Relaxed structures: Fd-3m ScNi2(110) on C2/m Ni3Sn4(001)

3 cells of ScNi2(110) on 4 of Ni3Sn4(001), with [1-1-2] along [010]; the film is strained by +2.5% and −3.5% in the plane and +0.9% along its normal. The learned potential PET-MAD placed the film on the substrate, for up to three pairs of terminations. DFT then relaxed up to 6 Å on each side of the interface, with the rest of the substrate held and the rest of the film rigid, and the same atoms of each slab alone.

The interface (96 Ni, 30 Sc and 48 Sn atoms), relaxed in r2SCAN+rVV10:
174
Lattice="-8.0812 0 0 0 -12.1352 0 0 0 38.4" pbc="T T F"
Sn -6.061 -9.985 6.576
Sn -2.021 -9.985 6.576
Sn -4.041 -3.917 6.576
Sn 0 -3.917 6.576
Ni -4.041 -11.572 6.663
Ni 0 -11.572 6.663
Ni -6.061 -5.504 6.663
Ni -2.021 -5.504 6.663
Sn -4.042 -7.096 7.035
Sn -0.002 -7.096 7.035
Sn -6.063 -1.028 7.035
Sn -2.022 -1.028 7.035
Ni -4.042 -9.399 8.085
Ni -0.001 -9.399 8.085
Ni -6.062 -3.331 8.085
Ni -2.022 -3.331 8.085
Sn -4.04 -11.771 9.11
Sn 0 -11.771 9.11
Sn -6.061 -5.703 9.11
Sn -2.02 -5.703 9.11
Sn -6.062 -8.942 9.633
Sn -2.021 -8.942 9.633
Sn -4.041 -2.874 9.633
Sn -0.001 -2.874 9.633
Ni -4.04 -7.268 9.8
Ni 0 -7.268 9.8
Ni -6.061 -1.2 9.8
Ni -2.02 -1.2 9.8
Ni -6.061 -6.859 11.433
Ni -2.02 -6.859 11.433
Ni -4.041 -0.791 11.433
Ni 0 -0.791 11.433
Sn -6.061 -11.22 11.549
Sn -2.02 -11.22 11.549
Sn -4.041 -5.152 11.549
Sn 0 -5.152 11.549
Sn -4.041 -8.427 12.181
Sn 0 -8.427 12.181
Sn -6.061 -2.36 12.181
Sn -2.02 -2.36 12.181
Ni -4.041 -10.773 13.122
Ni 0 -10.773 13.122
Ni -6.061 -4.705 13.122
Ni -2.02 -4.705 13.122
Sn -6.061 -7.05 14.063
Sn -2.02 -7.05 14.063
Sn -4.041 -0.982 14.063
Sn 0 -0.982 14.063
Sn -6.061 -10.325 14.695
Sn -2.02 -10.325 14.695
Sn -4.041 -4.258 14.695
Sn 0 -4.258 14.695
Ni -4.041 -8.619 14.81
Ni 0 -8.619 14.81
Ni -6.061 -2.551 14.81
Ni -2.02 -2.551 14.81
Ni -6.051 -8.16 16.411
Ni -2.016 -8.177 16.417
Ni -4.041 -2.17 16.49
Ni -0.014 -2.167 16.504
Sn -6.121 -0.491 16.549
Sn -2.075 -0.478 16.536
Sn -8.039 -6.51 16.613
Sn -3.976 -6.497 16.623
Sn -0.022 -9.799 17.045
Sn -4.092 -9.77 17.108
Sn -6.055 -3.703 17.228
Sn -1.97 -3.706 17.276
Ni -4.187 -12.115 18.076
Ni -0.095 -0.017 18.079
Ni -5.937 -6.077 18.178
Ni -1.931 -6.063 18.223
Sn -6.181 -8.478 19.002
Sn -2.113 -8.469 19.009
Sn -3.927 -2.236 19.152
Sn -8.024 -2.172 19.339
Sn -2.223 -11.621 19.506
Ni -0.181 -9.987 19.509
Sn -6.249 -11.558 19.666
Ni -4.174 -9.889 19.653
Sn -7.892 -5.737 19.71
Ni -5.701 -4.003 19.743
Sn -3.828 -5.787 19.913
Ni -1.697 -3.997 19.856
Ni -1.744 -7.089 21.015
Ni -5.983 -6.997 21
Ni -4.26 -11.784 21.114
Ni -0.37 -11.805 21.072
Ni -3.532 -3.491 21.248
Ni -7.494 -3.653 21.255
Sc -7.632 -8.979 21.778
Sc -2.458 -9.85 21.938
Sc -5.494 -1.924 21.893
Ni -5.094 -9.533 22.149
Ni -3.897 -7.445 22.158
Sc -2.482 -1.032 22.201
Ni -6.48 -11.567 22.287
Sc -5.332 -4.895 22.397
Ni -1.369 -3.425 22.382
Ni -7.961 -1.518 22.416
Ni -2.656 -5.404 22.457
Sc -8.067 -5.974 22.563
Ni -0.492 -11.51 23.433
Ni -5.913 -7.5 23.419
Ni -1.886 -7.545 23.427
Ni -4.485 -11.538 23.455
Ni -7.367 -3.497 23.6
Ni -3.337 -3.38 23.582
Sc -6.645 -9.984 24.574
Ni -1.209 -9.527 24.637
Sc -3.861 -9.08 24.564
Sc -6.538 -0.885 24.632
Ni -2.516 -11.558 24.669
Ni -7.954 -7.518 24.699
Sc -3.934 -6.095 24.698
Ni -5.311 -3.408 24.749
Sc -1.214 -1.883 24.736
Ni -3.922 -1.394 24.729
Ni -6.605 -5.489 24.78
Sc -1.322 -4.858 24.801
Ni -4.578 -11.495 25.889
Ni -0.518 -11.51 25.889
Ni -5.921 -7.544 25.883
Ni -1.903 -7.517 25.88
Ni -3.287 -3.408 25.948
Ni -7.291 -3.463 25.958
Ni -6.612 -11.534 27.122
Sc -2.587 -10.038 27.122
Ni -5.266 -9.513 27.121
Sc -7.943 -8.982 27.122
Ni -3.919 -7.489 27.122
Sc -7.974 -5.993 27.122
Ni -2.572 -5.468 27.121
Sc -5.25 -4.937 27.122
Ni -1.225 -3.443 27.122
Sc -5.28 -1.948 27.122
Ni -7.959 -1.423 27.121
Sc -2.556 -0.892 27.122
Ni -4.577 -11.539 28.335
Ni -0.563 -11.528 28.337
Ni -5.951 -7.483 28.337
Ni -1.884 -7.494 28.335
Ni -7.271 -3.449 28.335
Ni -3.257 -3.438 28.337
Sc -6.611 -10.058 29.464
Ni -1.226 -9.513 29.55
Sc -3.915 -8.961 29.465
Sc -3.918 -6.013 29.464
Ni -6.613 -5.467 29.55
Sc -1.221 -4.916 29.465
Sc -1.224 -1.968 29.464
Ni -3.919 -1.423 29.55
Sc -6.609 -0.871 29.465
Ni -2.572 -11.535 29.56
Ni -7.959 -7.49 29.56
Ni -5.266 -3.445 29.56
Ni -4.517 -11.62 30.856
Ni -0.628 -11.445 30.858
Ni -1.823 -7.575 30.856
Ni -6.015 -7.4 30.858
Ni -7.211 -3.53 30.856
Ni -3.322 -3.355 30.858
Ni -5.268 -9.515 31.65
Ni -2.574 -5.47 31.65
Ni -7.962 -1.425 31.65
Ni -6.612 -11.542 31.772
Ni -3.918 -7.497 31.772
Ni -1.224 -3.452 31.772
Sc -2.692 -9.967 31.875
Sc -7.835 -9.052 31.874
Sc -8.079 -5.922 31.875
Sc -5.141 -5.007 31.874
Sc -5.386 -1.877 31.875
Sc -2.447 -0.962 31.874

The strained slab of Fd-3m ScNi2(110) alone (60 Ni and 30 Sc atoms), relaxed in r2SCAN+rVV10:
90
Lattice="-8.0812 0 0 0 -12.1352 0 0 0 24" pbc="T T F"
Ni -4.441 -11.607 6.663
Ni -0.723 -11.438 6.663
Ni -1.748 -7.562 6.663
Ni -6.11 -7.393 6.663
Ni -7.136 -3.517 6.663
Ni -3.417 -3.348 6.664
Sc -2.661 -9.965 7.594
Sc -7.892 -9.035 7.592
Sc -8.049 -5.921 7.594
Sc -5.198 -4.989 7.595
Sc -5.355 -1.875 7.593
Sc -2.505 -0.945 7.595
Ni -6.623 -11.523 7.749
Ni -3.929 -7.478 7.75
Ni -1.236 -3.433 7.75
Ni -5.277 -9.5 7.815
Ni -2.583 -5.455 7.815
Ni -7.97 -1.41 7.815
Ni -4.614 -11.529 8.942
Ni -0.552 -11.517 8.943
Ni -5.939 -7.471 8.943
Ni -1.92 -7.484 8.942
Ni -7.307 -3.439 8.942
Ni -3.245 -3.426 8.943
Ni -2.583 -11.524 10.127
Sc -6.642 -10.021 10.141
Ni -1.237 -9.501 10.13
Sc -3.913 -8.98 10.142
Ni -7.97 -7.479 10.127
Sc -3.947 -5.977 10.142
Ni -6.624 -5.455 10.13
Sc -1.219 -4.934 10.142
Ni -5.277 -3.433 10.127
Sc -1.253 -1.931 10.142
Ni -3.93 -1.41 10.13
Sc -6.606 -0.889 10.142
Ni -4.597 -11.529 11.349
Ni -0.569 -11.517 11.35
Ni -5.957 -7.472 11.35
Ni -1.903 -7.484 11.349
Ni -7.29 -3.439 11.349
Ni -3.263 -3.427 11.35
Ni -6.624 -11.523 12.566
Sc -2.598 -10.027 12.565
Ni -5.277 -9.502 12.565
Sc -7.955 -8.971 12.565
Ni -3.93 -7.478 12.566
Sc -7.986 -5.982 12.565
Ni -2.583 -5.457 12.565
Sc -5.261 -4.926 12.565
Ni -1.236 -3.433 12.566
Sc -5.292 -1.937 12.565
Ni -7.971 -1.412 12.565
Sc -2.567 -0.881 12.565
Ni -4.589 -11.528 13.779
Ni -0.575 -11.517 13.78
Ni -5.962 -7.472 13.78
Ni -1.895 -7.483 13.779
Ni -7.283 -3.438 13.779
Ni -3.268 -3.427 13.78
Sc -6.623 -10.047 14.907
Sc -3.926 -8.95 14.909
Sc -3.929 -6.002 14.907
Sc -1.233 -4.905 14.909
Sc -1.235 -1.957 14.907
Sc -6.62 -0.86 14.909
Ni -2.583 -11.524 15.003
Ni -1.237 -9.502 14.993
Ni -7.971 -7.479 15.003
Ni -6.624 -5.457 14.993
Ni -5.277 -3.434 15.003
Ni -3.931 -1.411 14.993
Ni -4.528 -11.609 16.299
Ni -0.639 -11.434 16.302
Ni -1.835 -7.564 16.299
Ni -6.027 -7.389 16.302
Ni -7.222 -3.519 16.299
Ni -3.333 -3.344 16.302
Ni -5.279 -9.504 17.094
Ni -2.586 -5.459 17.094
Ni -7.973 -1.414 17.094
Ni -6.623 -11.531 17.215
Ni -3.929 -7.486 17.215
Ni -1.236 -3.441 17.215
Sc -2.703 -9.956 17.319
Sc -7.846 -9.041 17.318
Sc -0.01 -5.911 17.319
Sc -5.152 -4.996 17.318
Sc -5.397 -1.866 17.319
Sc -2.459 -0.951 17.318

The interface (96 Ni, 30 Sc and 48 Sn atoms), relaxed in r2SCAN+rVV10:
174
Lattice="-8.0812 0 0 0 -12.1352 0 0 0 40.32" pbc="T T F"
Sn -6.061 -9.985 7.087
Sn -2.021 -9.985 7.087
Sn -4.041 -3.917 7.087
Sn 0 -3.917 7.087
Ni -4.041 -11.572 7.175
Ni 0 -11.572 7.175
Ni -6.061 -5.504 7.175
Ni -2.021 -5.504 7.175
Sn -4.042 -7.096 7.547
Sn -0.002 -7.096 7.547
Sn -6.063 -1.028 7.547
Sn -2.022 -1.028 7.547
Ni -4.042 -9.399 8.596
Ni -0.001 -9.399 8.596
Ni -6.062 -3.331 8.596
Ni -2.022 -3.331 8.596
Sn -4.04 -11.771 9.622
Sn 0 -11.771 9.622
Sn -6.061 -5.703 9.622
Sn -2.02 -5.703 9.622
Sn -6.062 -8.942 10.145
Sn -2.021 -8.942 10.145
Sn -4.041 -2.874 10.145
Sn -0.001 -2.874 10.145
Ni -4.04 -7.268 10.312
Ni 0 -7.268 10.312
Ni -6.061 -1.2 10.312
Ni -2.02 -1.2 10.312
Ni -6.061 -6.859 11.945
Ni -2.02 -6.859 11.945
Ni -4.041 -0.791 11.945
Ni 0 -0.791 11.945
Sn -6.061 -11.22 12.061
Sn -2.02 -11.22 12.061
Sn -4.041 -5.152 12.061
Sn 0 -5.152 12.061
Sn -4.041 -8.427 12.692
Sn 0 -8.427 12.692
Sn -6.061 -2.36 12.692
Sn -2.02 -2.36 12.692
Ni -4.041 -10.773 13.633
Ni 0 -10.773 13.633
Ni -6.061 -4.705 13.633
Ni -2.02 -4.705 13.633
Sn -6.061 -7.05 14.575
Sn -2.02 -7.05 14.575
Sn -4.041 -0.982 14.575
Sn 0 -0.982 14.575
Sn -6.061 -10.325 15.206
Sn -2.02 -10.325 15.206
Sn -4.041 -4.258 15.206
Sn 0 -4.258 15.206
Ni -4.041 -8.619 15.322
Ni 0 -8.619 15.322
Ni -6.061 -2.551 15.322
Ni -2.02 -2.551 15.322
Ni -6.063 -8.167 16.921
Ni -2.003 -8.199 16.918
Ni -0.026 -2.161 16.967
Ni -4.053 -2.138 16.962
Sn -8.041 -6.502 17.106
Sn -4.016 -6.549 17.092
Sn -6.078 -0.478 17.069
Sn -2.112 -0.461 17.103
Sn -4.127 -9.794 17.601
Sn -6.027 -3.706 17.691
Sn -8.014 -9.658 17.761
Sn -2.065 -3.673 17.764
Ni -0.127 -12.076 18.533
Ni -1.953 -6.078 18.636
Ni -6.013 -6.135 18.665
Ni -4.099 -0.056 18.705
Sn -2.135 -8.505 19.503
Sn -8.045 -2.231 19.573
Sn -6.295 -11.547 19.969
Ni -4.206 -10.001 20.044
Sn -3.935 -5.523 20.075
Ni -5.892 -3.987 20.163
Sn -3.975 -2.26 20.183
Sn -2.002 -11.555 20.278
Sn -6.003 -8.177 20.306
Sn -7.987 -5.78 20.253
Ni -1.851 -3.939 20.343
Ni -0.054 -9.806 20.372
Ni -2.115 -6.812 21.313
Ni -4.38 -11.993 21.417
Ni -7.651 -3.576 21.612
Ni -7.926 -7.733 22.211
Sc -3.494 -9.181 22.28
Sc -1.457 -2.005 22.347
Sc -6.481 -1.279 22.433
Ni -5.268 -3.657 22.539
Sc -6.422 -10.209 22.57
Ni -1.027 -9.778 22.636
Ni -6.715 -5.646 22.667
Ni -2.454 -11.737 22.753
Sc -1.261 -5.035 22.832
Ni -3.904 -1.686 22.822
Sc -4.091 -6.179 22.883
Ni -5.982 -7.76 23.715
Ni -1.784 -7.624 23.703
Ni -0.417 -11.771 23.771
Ni -4.52 -11.719 23.817
Ni -3.301 -3.675 23.891
Ni -7.21 -3.602 23.891
Ni -6.539 -11.747 25.002
Sc -2.569 -10.192 24.997
Ni -5.219 -9.711 24.989
Sc -7.899 -9.227 24.976
Ni -3.879 -7.719 24.96
Sc -7.91 -6.261 25.032
Ni -1.197 -3.599 25.035
Ni -7.916 -1.612 25.003
Sc -2.481 -1.095 25.049
Ni -2.55 -5.686 25.091
Sc -5.3 -5.054 25.125
Sc -5.247 -2.08 25.061
Ni -4.533 -11.709 26.232
Ni -0.489 -11.721 26.221
Ni -5.883 -7.69 26.201
Ni -1.846 -7.727 26.19
Ni -3.185 -3.653 26.275
Ni -7.27 -3.615 26.261
Ni -2.525 -11.728 27.455
Sc -6.581 -10.232 27.455
Ni -1.179 -9.707 27.454
Sc -3.856 -9.176 27.455
Ni -7.913 -7.683 27.455
Sc -3.887 -6.187 27.455
Ni -6.566 -5.662 27.454
Sc -1.163 -5.131 27.455
Ni -5.219 -3.638 27.455
Sc -1.194 -2.142 27.455
Ni -3.873 -1.617 27.454
Sc -6.55 -1.086 27.455
Ni -4.565 -11.715 28.626
Ni -1.872 -7.67 28.626
Ni -7.259 -3.625 28.626
Ni -0.506 -11.725 28.684
Ni -5.893 -7.679 28.684
Ni -3.199 -3.635 28.684
Sc -2.535 -10.236 29.837
Sc -7.923 -6.191 29.837
Sc -5.229 -2.146 29.837
Ni -6.572 -11.731 29.887
Ni -5.225 -9.703 29.88
Sc -7.889 -9.178 29.856
Ni -3.878 -7.686 29.887
Ni -2.531 -5.658 29.88
Sc -5.195 -5.133 29.856
Ni -1.184 -3.641 29.887
Ni -7.919 -1.613 29.88
Sc -2.502 -1.088 29.856
Ni -4.539 -11.708 31.008
Ni -1.845 -7.663 31.008
Ni -7.233 -3.618 31.008
Ni -0.434 -11.804 31.201
Ni -5.821 -7.759 31.201
Ni -3.127 -3.714 31.201
Ni -1.195 -9.7 32.083
Ni -6.583 -5.655 32.083
Ni -3.889 -1.61 32.083
Ni -2.518 -11.726 32.17
Ni -7.905 -7.681 32.17
Ni -5.211 -3.635 32.17
Sc -6.673 -10.22 32.33
Sc -3.98 -6.175 32.33
Sc -1.286 -2.13 32.33
Sc -3.771 -9.284 32.367
Sc -1.077 -5.239 32.367
Sc -6.465 -1.194 32.367
Ni -4.69 -11.645 33.272
Ni -1.996 -7.6 33.272
Ni -7.383 -3.555 33.272

The strained slab of Fd-3m ScNi2(110) alone (60 Ni and 30 Sc atoms), relaxed in r2SCAN+rVV10:
90
Lattice="-8.0812 0 0 0 -12.1352 0 0 0 25.6" pbc="T T F"
Ni -4.749 -11.665 6.968
Ni -2.055 -7.619 6.968
Ni -7.443 -3.574 6.968
Sc -6.719 -10.232 7.894
Sc -3.832 -9.296 7.903
Sc -4.026 -6.187 7.894
Sc -1.139 -5.25 7.905
Sc -1.332 -2.141 7.893
Sc -6.525 -1.206 7.903
Ni -2.566 -11.731 8.075
Ni -7.953 -7.686 8.075
Ni -5.259 -3.641 8.075
Ni -1.244 -9.71 8.158
Ni -6.631 -5.665 8.158
Ni -3.937 -1.62 8.158
Ni -0.487 -11.806 9.053
Ni -5.874 -7.761 9.053
Ni -3.18 -3.716 9.053
Ni -4.574 -11.724 9.223
Ni -1.88 -7.679 9.224
Ni -7.268 -3.634 9.224
Ni -6.614 -11.739 10.355
Sc -2.567 -10.242 10.425
Ni -5.263 -9.715 10.366
Sc -7.927 -9.192 10.392
Ni -3.92 -7.694 10.355
Sc -7.954 -6.197 10.426
Ni -2.569 -5.67 10.366
Sc -5.233 -5.146 10.392
Ni -1.226 -3.649 10.356
Sc -5.261 -2.152 10.425
Ni -7.957 -1.625 10.366
Sc -2.539 -1.102 10.392
Ni -4.602 -11.727 11.597
Ni -0.545 -11.737 11.569
Ni -5.932 -7.692 11.57
Ni -1.908 -7.682 11.597
Ni -7.295 -3.637 11.597
Ni -3.238 -3.647 11.57
Ni -2.569 -11.735 12.811
Sc -6.624 -10.239 12.811
Ni -1.222 -9.714 12.81
Sc -3.9 -9.183 12.811
Ni -7.956 -7.689 12.811
Sc -3.931 -6.194 12.811
Ni -6.61 -5.669 12.81
Sc -1.206 -5.138 12.811
Ni -5.263 -3.644 12.811
Sc -1.237 -2.149 12.811
Ni -3.916 -1.624 12.81
Sc -6.593 -1.093 12.811
Ni -4.609 -11.722 13.982
Ni -0.549 -11.732 14.04
Ni -5.936 -7.686 14.04
Ni -1.915 -7.677 13.982
Ni -7.303 -3.632 13.982
Ni -3.243 -3.641 14.04
Ni -6.615 -11.738 15.243
Sc -2.579 -10.243 15.193
Ni -5.269 -9.71 15.236
Sc -7.933 -9.185 15.212
Ni -3.922 -7.693 15.243
Sc -7.966 -6.198 15.193
Ni -2.575 -5.665 15.236
Sc -5.239 -5.14 15.212
Ni -1.228 -3.648 15.243
Sc -5.272 -2.153 15.193
Ni -7.962 -1.62 15.236
Sc -2.545 -1.095 15.212
Ni -4.583 -11.715 16.364
Ni -1.889 -7.67 16.364
Ni -7.276 -3.625 16.364
Ni -0.477 -11.811 16.557
Ni -5.865 -7.766 16.557
Ni -3.171 -3.721 16.557
Ni -1.238 -9.707 17.439
Ni -6.626 -5.662 17.439
Ni -3.932 -1.617 17.439
Ni -2.561 -11.732 17.526
Ni -7.948 -7.687 17.526
Ni -5.255 -3.642 17.526
Sc -6.717 -10.227 17.685
Sc -3.814 -9.291 17.723
Sc -4.023 -6.182 17.685
Sc -1.121 -5.246 17.723
Sc -1.329 -2.137 17.685
Sc -6.508 -1.201 17.723
Ni -4.733 -11.652 18.628
Ni -2.039 -7.607 18.628
Ni -7.427 -3.562 18.628

The interface (96 Ni, 30 Sc and 48 Sn atoms), relaxed in r2SCAN+rVV10:
174
Lattice="-8.0812 0 0 0 -12.1352 0 0 0 40.32" pbc="T T F"
Sn -6.061 -9.985 7.239
Sn -2.021 -9.985 7.239
Sn -4.041 -3.917 7.239
Sn 0 -3.917 7.239
Ni -4.041 -11.572 7.327
Ni 0 -11.572 7.327
Ni -6.061 -5.504 7.327
Ni -2.021 -5.504 7.327
Sn -4.042 -7.096 7.699
Sn -0.002 -7.096 7.699
Sn -6.063 -1.028 7.699
Sn -2.022 -1.028 7.699
Ni -4.042 -9.399 8.748
Ni -0.001 -9.399 8.748
Ni -6.062 -3.331 8.748
Ni -2.022 -3.331 8.748
Sn -4.04 -11.771 9.774
Sn 0 -11.771 9.774
Sn -6.061 -5.703 9.774
Sn -2.02 -5.703 9.774
Sn -6.062 -8.942 10.297
Sn -2.021 -8.942 10.297
Sn -4.041 -2.874 10.297
Sn -0.001 -2.874 10.297
Ni -4.04 -7.268 10.464
Ni 0 -7.268 10.464
Ni -6.061 -1.2 10.464
Ni -2.02 -1.2 10.464
Ni -6.061 -6.859 12.097
Ni -2.02 -6.859 12.097
Ni -4.041 -0.791 12.097
Ni 0 -0.791 12.097
Sn -6.061 -11.22 12.212
Sn -2.02 -11.22 12.212
Sn -4.041 -5.152 12.212
Sn 0 -5.152 12.212
Sn -4.041 -8.427 12.844
Sn 0 -8.427 12.844
Sn -6.061 -2.36 12.844
Sn -2.02 -2.36 12.844
Ni -4.041 -10.773 13.785
Ni 0 -10.773 13.785
Ni -6.061 -4.705 13.785
Ni -2.02 -4.705 13.785
Sn -6.061 -7.05 14.727
Sn -2.02 -7.05 14.727
Sn -4.041 -0.982 14.727
Sn 0 -0.982 14.727
Sn -6.061 -10.325 15.358
Sn -2.02 -10.325 15.358
Sn -4.041 -4.258 15.358
Sn 0 -4.258 15.358
Ni -4.041 -8.619 15.474
Ni 0 -8.619 15.474
Ni -6.061 -2.551 15.474
Ni -2.02 -2.551 15.474
Ni -6.107 -8.213 17.057
Ni -2.067 -8.215 17.119
Ni -3.998 -2.178 17.134
Sn -4.15 -6.522 17.206
Sn -0.062 -6.546 17.205
Ni -8.037 -2.157 17.158
Sn -6.028 -0.481 17.282
Sn -1.992 -0.485 17.304
Sn -0.082 -9.828 17.721
Sn -4.071 -9.752 17.808
Sn -1.876 -3.752 17.911
Sn -5.936 -3.714 17.96
Ni -2.135 -6.144 18.684
Ni -8.059 -12.119 18.83
Ni -4.043 -12.079 18.828
Ni -6.226 -6.05 18.81
Sn -6.278 -8.373 19.619
Sn -3.574 -2.297 19.695
Sn -7.605 -2.253 19.823
Sn -2.039 -8.348 19.907
Ni -0.053 -10.076 20.218
Sn -4.136 -5.854 20.242
Ni -4.233 -9.805 20.309
Sn -0.305 -5.525 20.27
Sn -6.085 -11.59 20.465
Sn -2.281 -11.402 20.559
Ni -5.345 -3.132 21.2
Ni -1.456 -2.956 21.234
Ni -1.923 -6.915 22.169
Sc -6.157 -5.445 22.32
Sc -0.327 -0.482 22.252
Ni -4.496 -11.076 22.398
Ni -3.208 -8.996 22.392
Sc -5.742 -8.619 22.394
Ni -7.361 -2.957 22.415
Sc -0.633 -9.405 22.467
Sc -3.275 -4.364 22.501
Sc -3.29 -1.4 22.462
Ni -5.889 -1.037 22.49
Ni -0.649 -4.897 22.636
Ni -2.52 -11.062 23.532
Ni -6.549 -11.048 23.521
Ni -8.043 -7.001 23.55
Ni -3.884 -6.936 23.495
Ni -5.32 -3.024 23.621
Ni -1.278 -2.861 23.642
Ni -0.51 -11.05 24.74
Ni -7.255 -9.022 24.741
Ni -5.954 -6.989 24.68
Sc -4.55 -9.574 24.822
Sc -1.899 -8.449 24.837
Ni -4.609 -4.995 24.814
Ni -3.285 -2.918 24.841
Sc -7.315 -1.458 24.818
Ni -1.907 -0.882 24.818
Sc -1.932 -5.49 24.858
Sc -7.297 -4.425 24.858
Sc -4.604 -0.42 24.866
Ni -6.612 -11.027 25.989
Ni -2.537 -11.004 25.985
Ni -7.93 -7.01 25.994
Ni -3.954 -7.02 25.973
Ni -5.29 -2.961 26.032
Ni -1.249 -2.924 26.035
Ni -4.586 -11.042 27.213
Sc -0.554 -9.539 27.215
Ni -3.244 -9.012 27.231
Sc -5.927 -8.497 27.201
Ni -1.905 -6.987 27.203
Sc -5.956 -5.517 27.23
Ni -0.558 -4.971 27.222
Sc -3.26 -4.436 27.24
Ni -7.3 -2.94 27.237
Sc -3.248 -1.453 27.246
Ni -5.947 -0.926 27.227
Sc -0.542 -0.385 27.226
Ni -6.622 -11.034 28.425
Ni -2.573 -11.041 28.424
Ni -7.96 -6.996 28.424
Ni -3.928 -6.989 28.425
Ni -5.266 -2.951 28.424
Ni -1.234 -2.944 28.425
Ni -0.557 -11.04 29.646
Ni -7.292 -9.017 29.648
Ni -5.945 -6.995 29.646
Ni -4.598 -4.972 29.648
Ni -3.251 -2.95 29.646
Ni -1.905 -0.927 29.648
Sc -4.614 -9.541 29.661
Sc -1.886 -8.49 29.662
Sc -1.92 -5.496 29.661
Sc -7.273 -4.445 29.662
Sc -7.308 -1.451 29.661
Sc -4.579 -0.4 29.662
Ni -2.573 -11.051 30.826
Ni -6.621 -11.024 30.825
Ni -7.96 -7.006 30.826
Ni -3.928 -6.979 30.825
Ni -5.267 -2.961 30.826
Ni -1.234 -2.934 30.825
Ni -4.598 -11.041 32.024
Ni -3.252 -9.017 31.969
Ni -1.905 -6.996 32.024
Ni -0.558 -4.972 31.969
Ni -7.292 -2.951 32.024
Ni -5.946 -0.927 31.969
Sc -0.639 -9.481 32.202
Sc -5.861 -8.549 32.201
Sc -6.027 -5.436 32.202
Sc -3.167 -4.504 32.201
Sc -3.333 -1.391 32.202
Sc -0.473 -0.459 32.201
Ni -2.439 -11.121 33.115
Ni -6.759 -10.951 33.114
Ni -7.827 -7.076 33.115
Ni -4.065 -6.905 33.114
Ni -5.133 -3.031 33.115
Ni -1.371 -2.86 33.114

The strained slab of Fd-3m ScNi2(110) alone (60 Ni and 30 Sc atoms), relaxed in r2SCAN+rVV10:
90
Lattice="-8.0812 0 0 0 -12.1352 0 0 0 24" pbc="T T F"
Ni -4.587 -11.044 6.748
Sc -0.666 -9.479 6.659
Sc -5.817 -8.559 6.66
Ni -1.893 -6.999 6.748
Sc -6.052 -5.435 6.66
Sc -3.123 -4.513 6.66
Ni -7.28 -2.954 6.747
Sc -3.358 -1.389 6.66
Sc -0.429 -0.468 6.66
Ni -3.243 -9.02 6.873
Ni -0.549 -4.975 6.873
Ni -5.936 -0.93 6.873
Ni -2.507 -11.12 7.696
Ni -6.666 -10.962 7.695
Ni -7.895 -7.076 7.696
Ni -3.972 -6.917 7.695
Ni -5.202 -3.031 7.695
Ni -1.278 -2.872 7.695
Ni -0.546 -11.042 8.977
Ni -7.281 -9.019 8.994
Ni -5.934 -6.997 8.977
Ni -4.588 -4.974 8.994
Ni -3.24 -2.952 8.977
Ni -1.894 -0.929 8.994
Sc -4.585 -9.561 9.068
Sc -1.895 -8.476 9.067
Sc -1.892 -5.518 9.067
Sc -7.284 -4.431 9.067
Sc -7.278 -1.473 9.067
Sc -4.59 -0.384 9.067
Ni -6.619 -11.038 10.203
Ni -2.554 -11.044 10.203
Ni -7.942 -6.999 10.202
Ni -3.925 -6.993 10.203
Ni -5.248 -2.954 10.202
Ni -1.232 -2.948 10.202
Ni -4.587 -11.04 11.425
Sc -0.546 -9.555 11.432
Ni -3.24 -9.018 11.433
Sc -5.934 -8.481 11.432
Ni -1.893 -6.995 11.425
Sc -5.933 -5.509 11.432
Ni -0.546 -4.973 11.433
Sc -3.239 -4.436 11.432
Ni -7.28 -2.95 11.425
Sc -3.24 -1.464 11.432
Ni -5.934 -0.928 11.433
Sc -0.546 -0.392 11.432
Ni -6.611 -11.036 12.628
Ni -2.562 -11.044 12.628
Ni -7.949 -6.999 12.628
Ni -3.917 -6.991 12.628
Ni -5.256 -2.954 12.628
Ni -1.224 -2.946 12.628
Ni -0.547 -11.042 13.85
Ni -5.934 -6.997 13.85
Ni -3.24 -2.952 13.85
Sc -4.604 -9.543 13.865
Ni -7.281 -9.019 13.852
Sc -1.875 -8.492 13.865
Sc -1.91 -5.498 13.865
Ni -4.588 -4.974 13.852
Sc -7.262 -4.447 13.865
Sc -7.297 -1.453 13.865
Ni -1.894 -0.929 13.852
Sc -4.569 -0.402 13.865
Ni -2.562 -11.054 15.03
Ni -6.611 -11.026 15.028
Ni -7.95 -7.009 15.03
Ni -3.917 -6.981 15.028
Ni -5.256 -2.964 15.03
Ni -1.223 -2.936 15.028
Ni -4.588 -11.044 16.228
Ni -3.241 -9.019 16.173
Ni -1.894 -6.998 16.228
Ni -0.548 -4.974 16.173
Ni -7.281 -2.954 16.228
Ni -5.935 -0.929 16.173
Sc -0.629 -9.483 16.406
Sc -5.85 -8.552 16.405
Sc -6.016 -5.438 16.406
Sc -3.156 -4.506 16.405
Sc -3.323 -1.393 16.406
Sc -0.462 -0.461 16.405
Ni -2.429 -11.124 17.319
Ni -6.748 -10.953 17.318
Ni -7.816 -7.079 17.319
Ni -4.055 -6.908 17.318
Ni -5.122 -3.034 17.319
Ni -1.361 -2.863 17.318
